Relaxed surfaces of DyNiB4 (I4/mmm)

Miller indices refer to the conventional cell with roughly a = 7.5 Å, c = 8.5 Å. A slab's termination, or an adsorbate's site, needn't be the most stable one. Unless it was free, the lattice is the bulk crystal's, which may come from another functional.

A (111) slab (80 B, 20 Dy and 20 Ni atoms), relaxed in r2SCAN:
120
Lattice="10.6058 0 0 5.3029 10.0125 0 0 0 25.5784" pbc="T T F"
B 4.496 8.316 7.813
B 6.11 8.316 7.813
B 5.303 9.713 7.926
B 2.104 3.178 7.998
B 8.502 3.178 7.998
B 2.739 4.631 7.967
B 7.867 4.631 7.967
B 10.606 9.531 8.083
Dy 10.606 4.975 8.17
Dy 2.598 0.415 8.341
Dy 8.008 0.415 8.341
Ni 4.064 3.085 8.296
Ni 6.542 3.085 8.296
B 5.303 1.195 8.472
Dy 5.303 5.783 8.482
Ni 9.437 7.98 8.48
Ni 11.775 7.98 8.48
B 8.16 6.119 8.632
B 13.052 6.119 8.632
B 7.423 7.678 8.578
B 13.788 7.678 8.578
B 10.606 1.019 8.891
B 9.726 2.481 8.857
B 11.486 2.481 8.857
B 4.438 1.848 9.87
B 6.168 1.848 9.87
B 5.303 3.399 9.954
B 7.366 6.737 10.086
B 13.845 6.737 10.086
B 8.114 8.306 10.074
B 13.097 8.306 10.074
B 10.606 3.188 10.232
Ni 9.394 6.554 10.433
Ni 11.818 6.554 10.433
Dy 5.303 8.652 10.443
Ni 1.198 1.436 10.644
Ni 9.408 1.436 10.644
Dy 2.646 4.014 10.616
Dy 7.96 4.014 10.616
B 10.606 4.782 10.827
Dy 10.606 9.312 10.753
B 3.236 1.26 10.904
B 7.37 1.26 10.904
B 7.766 9.701 10.978
B 13.446 9.701 10.978
B 4.421 6.116 11.125
B 6.185 6.116 11.125
B 5.303 4.607 11.151
B 9.736 5.475 12.172
B 11.476 5.475 12.172
B 10.606 6.995 12.183
B 2.479 1.897 12.333
B 8.127 1.897 12.333
B 3.238 0.326 12.394
B 7.368 0.326 12.394
Dy 5.303 2.269 12.546
B 5.303 6.802 12.474
Ni 1.207 0.139 12.693
Ni 9.399 0.139 12.693
Dy 7.967 7.601 12.789
Dy 13.245 7.601 12.789
Ni 4.096 5.05 12.885
Ni 6.51 5.05 12.885
Dy 10.606 2.92 13.032
B 5.303 8.399 13.105
B 2.824 3.292 13.245
B 7.782 3.292 13.245
B 8.541 4.863 13.185
B 12.671 4.863 13.185
B 10.606 8.206 13.395
B 9.736 9.726 13.406
B 11.476 9.726 13.406
B 10.606 0.581 14.427
B 6.185 9.086 14.453
B 15.027 9.086 14.453
B 7.766 5.5 14.601
B 13.446 5.5 14.601
B 8.539 3.929 14.675
B 12.673 3.929 14.675
B 5.303 0.406 14.752
Dy 10.606 5.889 14.825
Ni 4.105 3.753 14.934
Ni 6.501 3.753 14.934
Dy 2.657 1.175 14.962
Dy 7.948 1.175 14.962
Dy 5.303 6.549 15.135
Ni 9.394 8.647 15.145
Ni 11.818 8.647 15.145
B 5.303 2.001 15.347
B 8.114 6.895 15.505
B 13.097 6.895 15.505
B 7.366 8.464 15.493
B 13.845 8.464 15.493
B 10.606 1.79 15.624
B 9.741 3.341 15.709
B 11.471 3.341 15.709
B 4.423 2.708 16.721
B 6.183 2.708 16.721
B 5.303 4.17 16.687
B 8.16 9.082 16.947
B 13.052 9.082 16.947
B 7.423 7.523 17
B 13.788 7.523 17
B 10.606 3.994 17.107
Ni 9.437 7.221 17.099
Ni 11.775 7.221 17.099
Dy 5.303 9.419 17.096
Dy 2.705 4.773 17.237
Dy 7.901 4.773 17.237
Ni 1.239 2.104 17.282
Ni 9.367 2.104 17.282
Dy 5.303 0.214 17.409
B 10.606 5.67 17.495
B 2.564 0.558 17.612
B 8.042 0.558 17.612
B 3.199 2.011 17.581
B 7.407 2.011 17.581
B 5.303 5.488 17.652
B 4.496 6.885 17.766
B 6.11 6.885 17.766

A (112) slab (64 B, 16 Dy and 16 Ni atoms), relaxed in r2SCAN with the first 35 atoms held:
96
Lattice="6.7936 0 0 0 10.6058 0 0 0 28.0656" pbc="T T F"
Ni 2.427 1.207 11.739
B 4.506 5.303 11.744
Ni 2.427 9.399 11.739
B 0.675 2.47 11.996
B 0.675 8.135 11.996
B 3.091 4.431 12.271
Dy 0.402 5.303 12.337
B 3.091 6.175 12.271
Dy 6.707 0 12.947
B 4.018 0.872 13.013
B 4.018 9.734 13.013
B 6.434 2.833 13.288
B 6.434 7.773 13.288
B 2.604 0 13.54
Ni 4.682 4.096 13.545
Ni 4.682 6.509 13.545
B 4.944 2.058 13.754
B 2.886 5.303 13.766
B 4.944 8.548 13.754
Dy 2.228 2.651 14.299
Dy 2.228 7.954 14.299
B 6.305 2.058 14.844
B 1.569 5.303 14.832
B 6.305 8.548 14.844
B 1.851 0 15.059
Ni 6.566 4.096 15.054
Ni 6.566 6.509 15.054
B 4.815 2.833 15.31
B 4.815 7.773 15.31
B 0.437 0.872 15.586
B 0.437 9.734 15.586
Dy 4.541 0 15.652
B 1.364 4.431 16.328
Dy 4.053 5.303 16.261
B 1.364 6.175 16.328
Dy 0.598 2.674 7.886
Dy 0.598 7.932 7.886
B 6.601 5.303 8.16
B 4.786 2.101 8.325
B 4.786 8.505 8.325
B 0.478 0 8.501
Ni 4.952 4.072 8.566
Ni 4.952 6.534 8.566
B 3.369 2.743 8.705
B 3.369 7.862 8.705
B 5.785 0.867 8.831
B 5.785 9.739 8.831
Dy 3.133 0 9.025
B 6.681 4.437 9.678
Dy 2.58 5.303 9.666
B 6.681 6.169 9.678
B 2.272 2.47 9.941
B 2.272 8.136 9.941
B 5.243 5.303 10.22
Ni 0.507 1.201 10.257
Ni 0.507 9.404 10.257
B 5.543 0 10.384
B 0.79 3.24 10.44
B 0.79 7.366 10.44
Dy 4.872 2.647 11.048
Dy 4.872 7.959 11.048
B 4.221 0 11.491
B 2.17 3.247 11.513
B 2.17 7.359 11.513
B 3.782 2.488 16.592
B 3.782 8.118 16.592
Ni 2.043 1.212 16.853
B 6.741 5.303 16.865
Ni 2.043 9.394 16.853
B 0.209 0 17.106
B 2.295 3.254 17.078
B 2.295 7.352 17.078
Dy 6.369 2.648 17.534
Dy 6.369 7.957 17.534
B 3.682 3.271 18.132
B 3.682 7.334 18.132
B 5.679 0 18.239
Ni 3.922 1.271 18.351
B 6.013 5.303 18.385
Ni 3.922 9.335 18.351
B 2.239 2.485 18.668
B 2.239 8.12 18.668
B 4.571 4.398 18.932
B 4.571 6.208 18.932
Dy 1.884 5.303 18.975
Dy 1.365 0 19.529
B 4.178 0 19.731
B 5.521 0.928 19.813
B 1.128 2.73 19.83
B 1.128 7.876 19.83
B 5.521 9.677 19.813
Ni 6.353 3.974 20.006
Ni 6.353 6.632 20.006
B 6.594 2.027 20.259
B 5.023 5.303 20.254
B 6.594 8.579 20.259

A (211) slab (64 B, 16 Dy and 16 Ni atoms), relaxed in r2SCAN with the first 36 atoms held:
96
Lattice="6.7936 0 0 1.1693 11.2696 0 0 0 27.5386" pbc="T T F"
B 5.675 7.245 11.504
Dy 1.571 6.722 11.783
Dy 0.743 0.818 11.927
Ni 0.942 3.757 11.997
B 3.459 1.578 12.194
B 4.499 11.11 12.243
B 4.056 5.461 12.456
B 4.261 7.191 12.521
B 4.82 0.616 12.707
B 1.974 9.365 12.706
B 2.533 2.791 12.892
B 2.738 4.52 12.957
B 3.335 8.403 13.219
B 3.464 10.14 13.17
Ni 5.852 6.224 13.416
Dy 6.051 9.163 13.486
Dy 5.222 3.259 13.63
B 1.119 2.736 13.909
B 5.746 0.52 14.102
Ni 0.942 4.893 14.126
B 1.845 8.356 14.122
B 2.533 3.611 14.43
B 0.81 7.045 14.411
Ni 1.712 10.508 14.406
B 0.366 1.396 14.624
Dy 3.056 0.872 14.903
Dy 3.397 6.238 15.046
Ni 3.596 9.177 15.116
B 6.113 6.998 15.313
B 5.984 5.261 15.362
B 5.746 1.341 15.641
B 6.71 10.881 15.575
B 3.459 3.515 15.826
B 0.681 6.037 15.826
B 5.187 8.211 16.011
B 5.392 9.94 16.077
B 3.863 3.279 7.825
B 1.874 0.858 7.987
Ni 3.572 5.353 7.99
B 4.65 8.792 8.038
B 2.925 2.036 8.148
Ni 4.283 10.692 8.19
B 5.103 4.126 8.258
B 3.652 7.506 8.258
Dy 5.667 1.392 8.725
Dy 6.101 6.625 8.865
Ni 6.2 9.547 8.923
B 2.035 7.391 8.964
B 1.302 0.047 9.265
B 1.849 5.76 9.281
B 1.603 1.814 9.352
B 6.148 4.016 9.543
B 3.378 6.482 9.604
B 1.043 8.629 9.675
B 1.206 10.377 9.824
B 0.685 3.008 10.084
B 0.83 4.73 10.09
Ni 3.163 0.809 10.265
Dy 3.345 3.756 10.408
Dy 3.722 9.154 10.465
B 6.474 8.539 10.776
B 5.984 2.948 10.978
B 4.282 6.357 10.998
Ni 6.271 10.732 11.019
B 4.943 1.62 11.26
Ni 5.85 5.074 11.305
B 1.08 9.435 11.279
B 4.943 4.301 16.286
B 4.819 2.554 16.365
Ni 0.549 0.379 16.542
Dy 0.75 3.327 16.524
Dy 1.089 8.663 16.634
B 3.762 8.161 17.015
Ni 3.593 10.344 17.22
B 3.337 2.514 17.263
B 1.585 5.94 17.271
B 2.284 1.2 17.544
Ni 3.171 4.643 17.477
B 5.152 9.032 17.581
B 3.014 6.83 17.747
Dy 5.766 6.287 18.034
Dy 4.904 0.347 18.161
Ni 5.087 3.398 18.269
B 0.759 1.13 18.467
B 1.889 10.714 18.6
B 1.34 5.004 18.755
B 6.223 8.868 18.849
B 1.648 6.714 18.866
B 2.219 0.184 18.955
B 6.646 2.404 19.023
B 6.895 3.973 19.101
B 7.633 9.617 19.23
B 7.517 8.006 19.326
Ni 3.241 5.685 19.504
Dy 3.285 8.787 19.522
Dy 2.4 2.767 19.645
